Relaxed structures from a DFT study of perovskite SrTiO3 with 1 La for Sr and 1 Na for Sr in 4 formula units; lowest arrangement found, stress-free

They can include metastable forms, forms that only their symmetry keeps from distorting, and reference structures, such as a clean host or a free molecule. Many lattices were held, and may come from another functional. Learned potentials proposed many of the starting structures, and made any amorphous part.

A crystal, started in the perovskite structure (LaNaSr2Ti4O12), loosely relaxed in PBEsol with the lattice free:
{"group": "Pm", "cell": {"a": 5.48, "b": 7.732, "c": 5.482, "beta": 90.19}, "sites": [["La", "1a", 0.9968, 0, 0.0179], ["Na", "1b", 0.0043, 0.5, 0.0064], ["O", "1a", 0.5479, 0, 0.0132], ["O", "1a", 0.9584, 0, 0.465], ["O", "1b", 0.0388, 0.5, 0.5208], ["O", "1b", 0.4525, 0.5, 0.9752], ["O", "2c", 0.2291, 0.2096, 0.7625], ["O", "2c", 0.2611, 0.2318, 0.2587], ["O", "2c", 0.7298, 0.2535, 0.7268], ["O", "2c", 0.7631, 0.2769, 0.2284], ["Sr", "1a", 0.4969, 0, 0.5097], ["Sr", "1b", 0.5053, 0.5, 0.4979], ["Ti", "2c", 0.5019, 0.2562, 0.008], ["Ti", "2c", 0.9994, 0.2545, 0.5105]]}

A crystal, started in the perovskite structure (LaNaSr2Ti4O12), loosely relaxed in PBEsol with the lattice free:
{"group": "Pm", "cell": {"a": 5.487, "b": 7.713, "c": 5.489, "beta": 90.27}, "sites": [["La", "1b", 0.0009, 0.5, 0.9949], ["Na", "1b", 0.496, 0.5, 0.4928], ["O", "1a", 0.5418, 0, 0.0297], ["O", "1a", 0.9636, 0, 0.4813], ["O", "1b", 0.0502, 0.5, 0.537], ["O", "1b", 0.4583, 0.5, 0.9729], ["O", "2c", 0.2384, 0.2452, 0.2363], ["O", "2c", 0.2654, 0.2172, 0.7444], ["O", "2c", 0.7496, 0.2888, 0.2607], ["O", "2c", 0.776, 0.2602, 0.7742], ["Sr", "1a", 0.0031, 0, 0.9918], ["Sr", "1a", 0.498, 0, 0.4888], ["Ti", "2c", 0.4982, 0.251, 0.9896], ["Ti", "2c", 0.9981, 0.2533, 0.4915]]}

A crystal, started in the perovskite structure (1 La, 1 Na, 12 O, 2 Sr and 4 Ti atoms), relaxed in PBEsol with the lattice free:
20
Lattice="3.8928 3.8612 -0.0005 3.8922 -3.8605 0.0004 0.0002 0.0009 -7.7288" pbc="T T T"
O 1.929 -0.008 -6.097
Ti 1.985 1.864 -5.905
Ti 5.884 1.868 -5.892
O 3.955 -1.804 -5.819
O 3.957 1.797 -5.788
O 5.914 -0.006 -5.552
O 2.056 -1.663 -3.94
Sr 0.073 -0.05 -3.929
La 3.936 -0.042 -3.929
O 2.019 1.647 -3.94
O 5.899 -0.007 -2.324
O 3.958 -1.827 -2.058
O 3.96 1.815 -2.09
Ti 5.883 1.87 -1.96
Ti 1.986 1.871 -1.949
O 1.956 -0.01 -1.785
O 5.956 -1.675 -0.073
Sr 3.922 -0.046 -0.065
O 5.929 1.652 -0.074
Na 3.942 3.793 -0.062

A crystal, started in the perovskite structure (1 La, 1 Na, 12 O, 2 Sr and 4 Ti atoms), relaxed in r2SCAN+rVV10 with the lattice free:
20
Lattice="3.8962 3.8624 -0.0001 3.8965 -3.8626 0 0.0001 0.0001 -7.7468" pbc="T T T"
O 1.94 -0.016 -6.1
Ti 1.992 1.881 -5.926
Ti 5.892 1.882 -5.919
O 3.959 -1.832 -5.828
O 3.96 1.803 -5.819
O 5.909 -0.015 -5.585
O 2.043 -1.693 -3.946
Sr 0.069 -0.039 -3.941
La 3.943 -0.035 -3.942
O 2.029 1.66 -3.946
O 5.904 -0.015 -2.306
O 3.959 -1.839 -2.063
O 3.961 1.809 -2.072
Ti 1.992 1.883 -1.955
Ti 5.892 1.883 -1.961
O 1.949 -0.016 -1.793
O 5.956 -1.689 -0.072
Sr 3.93 -0.038 -0.068
O 5.946 1.654 -0.072
Na 3.948 3.802 -0.064

A crystal, started in the perovskite structure (LaNaSr2Ti4O12), relaxed in LDA with the lattice free:
{"group": "Amm2", "cell": {"a": 7.664, "b": 7.633, "c": 7.721}, "sites": [["La", "2b", 0.5, 0, 0.5107], ["Na", "2a", 0, 0, 0.0098], ["O", "4c", 0.2183, 0, 0.25], ["O", "4c", 0.2926, 0, 0.7631], ["O", "4d", 0, 0.2123, 0.7679], ["O", "4e", 0.5, 0.2134, 0.2646], ["O", "8f", 0.2583, 0.2329, 0.5113], ["Sr", "2a", 0, 0, 0.5072], ["Sr", "2b", 0.5, 0, 0.0136], ["Ti", "8f", 0.2445, 0.25, 0.7602]]}
